Relaxed structures: R-3 MgPdF6(01-12) on R-3c TeO3(01-12)

1 cell of MgPdF6(01-12) on 1 of TeO3(01-12), with [2-1-10] along [2-1-10]; the film is strained by +0.5% and −2.4% in the plane and +0.3% along its normal. The learned potential PET-MAD placed the film on the substrate, for up to three pairs of terminations. DFT then relaxed up to 6 Å on each side of the interface, with the rest of the substrate held and the rest of the film rigid, and the same atoms of each slab alone.

The interface (36 F, 6 Mg, 36 O, 6 Pd and 12 Te atoms), relaxed in r2SCAN+rVV10:
96
Lattice="4.883 0 0 0 5.1811 0 0 0 57.6" pbc="T T F"
O 1.808 4.127 7.245
O 3.468 2.418 8.416
O 4.136 5.045 8.518
Te 2.454 4.055 8.92
Te 4.869 1.45 9.268
O 1.648 0.573 9.554
O 0.911 3.06 9.649
O 3.135 3.898 10.786
O 4.087 1.294 10.953
O 1.568 2.102 12.128
O 0.856 4.711 12.111
Te 2.444 3.747 12.622
Te 0.004 1.151 12.701
O 3.319 0.186 13.176
O 4.005 2.777 13.176
O 0.686 1.013 14.451
O 1.755 3.604 14.451
O 3.319 1.84 15.727
O 4.005 4.431 15.727
Te 0 0.869 16.225
Te 2.442 3.459 16.225
O 0.877 2.487 16.724
O 1.564 5.078 16.724
O 4.196 0.724 17.999
O 3.128 3.314 17.999
O 1.564 1.551 19.274
O 0.877 4.141 19.274
Te 0 0.579 19.773
Te 2.442 3.17 19.773
O 4.005 2.198 20.272
O 3.319 4.788 20.272
O 0.686 0.434 21.547
O 1.755 3.025 21.547
O 3.319 1.261 22.823
O 4.005 3.852 22.823
Te 4.882 0.29 23.345
Te 2.44 2.882 23.315
O 0.876 1.918 23.837
O 1.573 4.503 23.838
O 4.207 0.143 25.138
O 3.151 2.735 25.084
O 1.559 0.975 26.387
O 0.862 3.548 26.398
Te 2.442 2.59 26.835
Te 4.879 5.177 26.951
O 3.965 1.617 27.417
O 3.292 4.187 27.396
F 1.812 2.455 28.641
O 0.724 5.034 28.69
F 4.044 1.771 30.024
F 3.245 4.368 30.014
Pd 4.85 0.104 30.474
Mg 2.428 2.703 30.615
F 1.559 1.018 31.012
F 0.77 3.635 31.007
F 4.185 0.322 32.289
F 3.179 2.902 32.408
F 0.878 2.198 33.571
F 1.639 4.76 33.597
Mg 4.879 0.528 34.124
Pd 2.442 3.123 34.155
F 3.258 1.493 34.692
F 4.022 4.035 34.709
F 1.707 3.334 35.906
F 0.727 0.743 35.974
F 3.293 0.049 37.175
F 4.052 2.58 37.184
Pd 4.88 0.954 37.733
Mg 2.437 3.546 37.733
F 1.58 1.864 38.293
F 0.817 4.503 38.277
F 4.149 1.164 39.491
F 3.168 3.753 39.559
F 1.611 0.409 40.769
F 0.851 3.06 40.76
Mg 4.879 1.375 41.318
Pd 2.438 3.965 41.317
F 3.258 2.333 41.861
F 4.022 4.875 41.878
F 0.727 1.583 43.143
F 1.707 4.175 43.076
F 3.293 0.889 44.344
F 4.052 3.42 44.354
Pd 4.873 1.794 44.894
Mg 2.445 4.394 44.947
F 0.802 0.162 45.472
F 1.548 2.729 45.498
F 4.085 2.009 46.625
F 3.169 4.595 46.795
F 1.614 1.275 48.073
F 0.885 3.85 48.094
Mg 4.807 2.193 48.393
Pd 2.455 4.819 48.613
F 4.02 0.606 49.16
F 3.317 3.195 49.164
F 1.757 5.027 50.326

The strained slab of R-3 MgPdF6(01-12) alone (36 F, 6 Mg and 6 Pd atoms), relaxed in r2SCAN+rVV10:
48
Lattice="4.883 0 0 0 5.1811 0 0 0 35.84" pbc="T T F"
F 0.681 5.045 7.134
F 4.012 1.71 8.293
F 3.304 4.302 8.312
Pd 4.87 0.086 8.846
Mg 2.51 2.703 9.05
F 1.56 1.05 9.357
F 0.827 3.628 9.374
F 4.167 0.325 10.662
F 3.226 2.904 10.824
F 0.894 2.19 11.96
F 1.643 4.753 11.991
Mg 4.876 0.522 12.496
Pd 2.452 3.119 12.556
F 3.264 1.488 13.09
F 4.028 4.03 13.106
F 1.713 3.33 14.304
F 0.733 0.738 14.371
F 3.299 0.045 15.572
F 4.058 2.575 15.582
Pd 0.003 0.95 16.13
Mg 2.444 3.542 16.13
F 1.586 1.86 16.691
F 0.823 4.499 16.674
F 4.155 1.16 17.889
F 3.175 3.749 17.956
F 1.617 0.405 19.166
F 0.857 3.055 19.157
Mg 0.002 1.371 19.715
Pd 2.445 3.961 19.715
F 3.264 2.329 20.259
F 4.028 4.871 20.275
F 0.733 1.579 21.541
F 1.713 4.171 21.473
F 3.299 0.885 22.742
F 4.058 3.416 22.751
Pd 4.879 1.79 23.291
Mg 2.451 4.39 23.344
F 0.808 0.158 23.869
F 1.554 2.725 23.895
F 4.091 2.005 25.022
F 3.175 4.59 25.193
F 1.62 1.27 26.471
F 0.891 3.846 26.491
Mg 4.813 2.188 26.79
Pd 2.461 4.814 27.01
F 4.026 0.602 27.558
F 3.323 3.191 27.562
F 1.763 5.022 28.724
